Relaxed structures: F-43m ZnS(111)A on R-3m Sr2NBr(0001)

4 cells of ZnS(111)A on 4 of Sr2NBr(0001), with [01-1] along [1-210]; the film is strained by +3.3% and +3.3% in the plane and −1.9% along its normal. The learned potential PET-MAD placed the film on the substrate, for up to three pairs of terminations. DFT then relaxed up to 6 Å on each side of the interface, with the rest of the substrate held and the rest of the film rigid, and the same atoms of each slab alone.

The interface (12 Br, 12 N, 32 S, 24 Sr and 32 Zn atoms), relaxed in r2SCAN+rVV10:
112
Lattice="-7.8461 0 0 3.9231 -6.7949 0 0 0 60.48" pbc="T T F"
Br 1.913 -5.689 7.232
Br -0.048 -2.291 7.232
Sr 1.904 -3.432 9.323
Sr -0.058 -0.034 9.323
Sr 0.046 -6.772 9.41
Sr -1.915 -3.374 9.41
N -3.909 -4.522 10.693
N -0.018 -4.538 10.742
N -5.87 -1.125 10.693
N -1.979 -1.141 10.742
Sr -1.977 -5.674 12.021
Sr 1.977 -5.654 12.041
Sr -3.938 -2.276 12.021
Sr 0.015 -2.256 12.041
Br -1.961 -3.397 14.341
Br 1.962 -3.397 14.341
Br -3.923 0 14.341
Br 0 0 14.341
Sr -3.923 -4.53 16.65
Sr 0 -4.53 16.65
Sr -5.885 -1.133 16.65
Sr -1.961 -1.133 16.65
N -1.961 -5.662 17.983
N 1.962 -5.662 17.983
N -3.923 -2.265 17.983
N 0 -2.265 17.983
Sr -1.961 -3.397 19.315
Sr 1.962 -3.397 19.315
Sr -3.923 0 19.315
Sr 0 0 19.315
Br -3.923 -4.53 21.624
Br 0 -4.53 21.624
Br -5.885 -1.133 21.624
Br -1.961 -1.133 21.624
Sr -1.957 -5.657 23.915
Sr 1.95 -5.644 23.934
Sr -3.938 -2.27 23.945
Sr 0.008 -2.28 23.934
N -1.97 -3.385 25.244
N -3.919 -0.009 25.244
N -0.013 -0.004 25.238
N -5.882 -3.392 25.282
Sr -1.944 -1.119 26.536
Sr -3.89 -4.578 26.598
Sr -0.045 -4.552 26.634
Sr -5.912 -1.074 26.598
S -1.971 -5.663 28.631
Br 1.954 -5.674 28.815
Br -0.019 -2.257 28.815
Zn -2.051 -5.701 30.797
Zn 1.956 -5.718 31.234
Zn -0.064 -2.221 31.234
Zn -3.93 -2.254 31.661
S -3.922 -6.781 31.888
S -0.06 -6.777 31.852
S -1.989 -3.437 31.851
S 1.925 -3.404 31.869
Zn -0.031 -6.785 34.195
Zn 3.904 -6.791 34.203
Zn -1.982 -3.407 34.194
Zn 1.927 -3.402 34.222
S -3.949 -4.527 34.916
S -0.028 -4.531 34.911
S -5.908 -1.135 34.916
S -1.99 -1.134 34.907
Zn -3.951 -4.53 37.245
Zn -0.028 -4.53 37.245
Zn -5.912 -1.132 37.245
Zn -1.989 -1.132 37.245
S -1.989 -5.663 37.954
S 1.934 -5.663 37.954
S -3.95 -2.265 37.954
S -0.027 -2.265 37.954
Zn -1.989 -5.662 40.287
Zn 1.934 -5.662 40.287
Zn -3.951 -2.265 40.287
Zn -0.028 -2.265 40.287
S -1.989 -3.398 40.995
S 1.934 -3.398 40.995
S -3.95 0 40.995
S -0.027 0 40.995
Zn -1.989 -3.397 43.328
Zn 1.934 -3.397 43.328
Zn -3.951 0 43.328
Zn -0.028 0 43.328
S -3.95 -4.53 44.037
S -0.027 -4.53 44.037
S -5.912 -1.133 44.037
S -1.989 -1.133 44.037
Zn -3.951 -4.53 46.369
Zn -0.028 -4.53 46.369
Zn -5.912 -1.132 46.369
Zn -1.989 -1.132 46.369
S -1.989 -5.663 47.078
S 1.934 -5.663 47.078
S -3.95 -2.265 47.078
S -0.027 -2.265 47.078
Zn -1.998 -5.663 49.393
Zn 1.926 -5.639 49.417
Zn -3.979 -2.276 49.418
Zn -0.017 -2.275 49.418
S -1.998 -3.383 50.126
S 1.925 -3.397 50.1
S -3.945 -0.008 50.127
S -0.05 -0.008 50.129
Zn -3.537 -6.544 52.393
Zn -0.468 -6.549 52.388
Zn -2.005 -3.888 52.389
Zn 1.915 -3.394 52.453
S -3.993 -4.511 53.254
S -0.019 -4.515 53.256
S -5.927 -1.159 53.259

The strained slab of F-43m ZnS(111)A alone (32 S and 32 Zn atoms), relaxed in r2SCAN+rVV10:
64
Lattice="-7.8461 0 0 3.9231 -6.7949 0 0 0 38.4" pbc="T T F"
S -3.944 -4.516 7.376
Zn -2.246 -5.507 8.773
Zn 2.203 -5.498 8.768
Zn -3.951 -2.547 8.78
S -0.038 -6.793 9.228
Zn -0.034 -2.257 9.601
S -1.953 -3.368 9.767
S 1.887 -3.368 9.759
S -0.033 -0.039 9.759
Zn -3.958 -0.002 11.638
Zn -1.98 -3.389 12.081
Zn 1.914 -3.389 12.076
Zn -0.032 -0.01 12.076
S -0.031 -4.588 12.672
S -3.958 -4.526 12.707
S -5.871 -1.105 12.672
S -2.042 -1.101 12.67
Zn -3.955 -4.531 15.011
Zn -0.032 -4.531 15.011
Zn -5.917 -1.133 15.011
Zn -1.994 -1.133 15.011
S -1.993 -5.664 15.72
S 1.93 -5.664 15.72
S -3.955 -2.267 15.72
S -0.032 -2.267 15.72
Zn -1.994 -5.663 18.052
Zn 1.929 -5.663 18.052
Zn -3.955 -2.266 18.052
Zn -0.032 -2.266 18.052
S -1.993 -3.399 18.761
S 1.93 -3.399 18.761
S -3.955 -0.002 18.761
S -0.032 -0.002 18.761
Zn -1.994 -3.398 21.093
Zn 1.929 -3.398 21.093
Zn -3.955 -0.001 21.093
Zn -0.032 -0.001 21.093
S -3.955 -4.532 21.802
S -0.032 -4.532 21.802
S -5.916 -1.134 21.802
S -1.993 -1.134 21.802
Zn -3.955 -4.531 24.135
Zn -0.032 -4.531 24.135
Zn -5.917 -1.133 24.135
Zn -1.994 -1.133 24.135
S -1.993 -5.664 24.843
S 1.93 -5.664 24.843
S -3.955 -2.267 24.843
S -0.032 -2.267 24.843
Zn -2.002 -5.664 27.158
Zn 1.922 -5.64 27.183
Zn -3.983 -2.277 27.183
Zn -0.021 -2.277 27.183
S -2.003 -3.384 27.892
S 1.92 -3.398 27.866
S -3.949 -0.009 27.892
S -0.054 -0.009 27.895
Zn -0.472 -6.55 30.153
Zn -3.541 -6.546 30.158
Zn -2.009 -3.889 30.154
Zn 1.911 -3.395 30.219
S -3.998 -4.512 31.02
S -0.024 -4.516 31.022
S -5.931 -1.161 31.024

The interface (12 Br, 12 N, 32 S, 24 Sr and 32 Zn atoms), relaxed in r2SCAN+rVV10:
112
Lattice="-7.8461 0 0 3.9231 -6.7949 0 0 0 60.48" pbc="T T F"
Br 1.913 -5.689 7.078
Br -0.048 -2.291 7.078
Sr 1.904 -3.432 9.17
Sr -0.058 -0.034 9.17
Sr 0.046 -6.772 9.256
Sr -1.915 -3.374 9.256
N -3.909 -4.522 10.54
N -5.87 -1.125 10.54
N -0.018 -4.538 10.588
N -1.979 -1.141 10.588
Sr -1.977 -5.674 11.867
Sr 1.977 -5.654 11.887
Sr -3.938 -2.276 11.867
Sr 0.015 -2.256 11.887
Br -1.961 -3.397 14.188
Br 1.962 -3.397 14.188
Br -3.923 0 14.188
Br 0 0 14.188
Sr -3.923 -4.53 16.497
Sr 0 -4.53 16.497
Sr -5.885 -1.133 16.497
Sr -1.961 -1.133 16.497
N -1.961 -5.662 17.829
N 1.962 -5.662 17.829
N -3.923 -2.265 17.829
N 0 -2.265 17.829
Sr -1.961 -3.397 19.161
Sr 1.962 -3.397 19.161
Sr -3.923 0 19.161
Sr 0 0 19.161
Br -3.923 -4.53 21.47
Br 0 -4.53 21.47
Br -5.885 -1.133 21.47
Br -1.961 -1.133 21.47
Sr -1.955 -5.653 23.771
Sr 1.954 -5.657 23.763
Sr -3.919 -2.257 23.773
Sr -0.005 -2.264 23.763
N -3.908 -6.779 25.078
N -5.87 -3.382 25.085
N -1.981 -3.403 25.096
N -3.944 -0.004 25.095
Sr -3.948 -4.543 26.414
Sr 0.028 -4.503 26.44
Sr -5.912 -1.139 26.413
Sr -1.93 -1.105 26.423
Br 1.96 -5.66 28.468
Br -0.008 -2.244 28.467
Zn 2.176 -5.349 31.195
Zn 0.34 -2.168 31.195
S -3.614 -4.379 31.307
Zn -3.782 -2.135 31.311
S -5.642 -0.868 31.307
S 0.14 -4.404 31.433
S -1.729 -0.953 31.453
Zn -3.648 -4.347 33.662
Zn 0.248 -4.339 33.73
Zn -5.631 -0.912 33.662
Zn -1.712 -0.941 33.805
S -3.663 -6.596 34.431
S -5.616 -3.194 34.43
S 0.244 -6.604 34.454
S -1.716 -3.21 34.454
Zn -3.67 -6.6 36.772
Zn 0.253 -6.6 36.772
Zn -5.631 -3.202 36.772
Zn -1.708 -3.202 36.772
S -1.709 -5.468 37.48
S 2.214 -5.468 37.48
S -3.67 -2.07 37.48
S 0.253 -2.07 37.48
Zn -1.708 -5.467 39.813
Zn 2.215 -5.467 39.813
Zn -3.67 -2.07 39.813
Zn 0.253 -2.07 39.813
S -3.67 -4.335 40.522
S 0.253 -4.335 40.522
S -5.632 -0.938 40.522
S -1.709 -0.938 40.522
Zn -3.67 -4.335 42.855
Zn 0.253 -4.335 42.855
Zn -5.631 -0.937 42.855
Zn -1.708 -0.937 42.855
S -3.67 -6.6 43.563
S 0.253 -6.6 43.563
S -5.632 -3.203 43.563
S -1.709 -3.203 43.563
Zn -3.67 -6.6 45.896
Zn 0.253 -6.6 45.896
Zn -5.631 -3.202 45.896
Zn -1.708 -3.202 45.896
S -1.709 -5.468 46.604
S 2.214 -5.468 46.604
S -3.67 -2.07 46.604
S 0.253 -2.07 46.604
Zn -1.712 -5.458 48.929
Zn 2.211 -5.479 48.937
Zn -3.655 -2.053 48.937
Zn 0.233 -2.053 48.936
S -3.678 -4.324 49.582
S 0.253 -4.323 49.583
S -5.634 -0.934 49.581
S -1.713 -0.929 49.78
Zn -3.829 -4.233 51.889
Zn 0.402 -4.23 51.892
Zn -5.64 -1.097 51.89
Zn -1.718 -0.924 52.17
S -3.595 -6.532 52.714
S 0.158 -6.535 52.72
S -1.712 -3.284 52.719
S -5.637 -3.188 52.804
Zn -1.716 -5.452 53.434

The strained slab of F-43m ZnS(111)A alone (32 S and 32 Zn atoms), relaxed in r2SCAN+rVV10:
64
Lattice="-7.8461 0 0 3.9231 -6.7949 0 0 0 35.84" pbc="T T F"
Zn 2.217 -5.316 6.847
Zn -3.779 -2.118 6.845
Zn 0.375 -2.124 6.844
S -3.588 -4.364 6.927
S 0.176 -4.367 6.927
S -5.628 -0.831 6.928
S -1.702 -0.921 6.96
Zn -3.652 -4.329 9.25
Zn 0.246 -4.33 9.25
Zn -5.626 -0.914 9.251
Zn -1.703 -0.925 9.341
S -3.663 -6.587 10.007
S 0.256 -6.588 10.007
S -5.627 -3.192 10.008
S -1.703 -3.192 10.008
Zn -3.664 -6.588 12.334
Zn 0.259 -6.588 12.334
Zn -5.626 -3.191 12.334
Zn -1.703 -3.191 12.334
S -1.703 -5.456 13.043
S 2.22 -5.456 13.043
S -3.664 -2.059 13.043
S 0.259 -2.059 13.043
Zn -1.703 -5.456 15.376
Zn 2.22 -5.456 15.376
Zn -3.664 -2.058 15.376
Zn 0.259 -2.058 15.376
S -3.664 -4.324 16.084
S 0.259 -4.324 16.084
S -5.626 -0.926 16.084
S -1.703 -0.926 16.084
Zn -3.664 -4.323 18.417
Zn 0.259 -4.323 18.417
Zn -5.626 -0.926 18.417
Zn -1.703 -0.926 18.417
S -3.664 -6.589 19.125
S 0.259 -6.589 19.125
S -5.626 -3.191 19.125
S -1.703 -3.191 19.125
Zn -3.664 -6.588 21.458
Zn 0.259 -6.588 21.458
Zn -5.626 -3.191 21.458
Zn -1.703 -3.191 21.458
S -1.703 -5.456 22.167
S 2.22 -5.456 22.167
S -3.664 -2.059 22.167
S 0.259 -2.059 22.167
Zn 2.217 -5.468 24.499
Zn -1.706 -5.447 24.491
Zn -3.649 -2.042 24.499
Zn 0.239 -2.042 24.499
S -3.672 -4.313 25.144
S 0.259 -4.312 25.146
S -5.628 -0.923 25.143
S -1.707 -0.918 25.342
Zn -3.823 -4.222 27.452
Zn 0.407 -4.219 27.454
Zn -5.634 -1.086 27.453
Zn -1.712 -0.913 27.733
S -3.589 -6.521 28.277
S 0.163 -6.524 28.282
S -1.706 -3.273 28.281
S -5.631 -3.177 28.366
Zn -1.71 -5.441 28.996
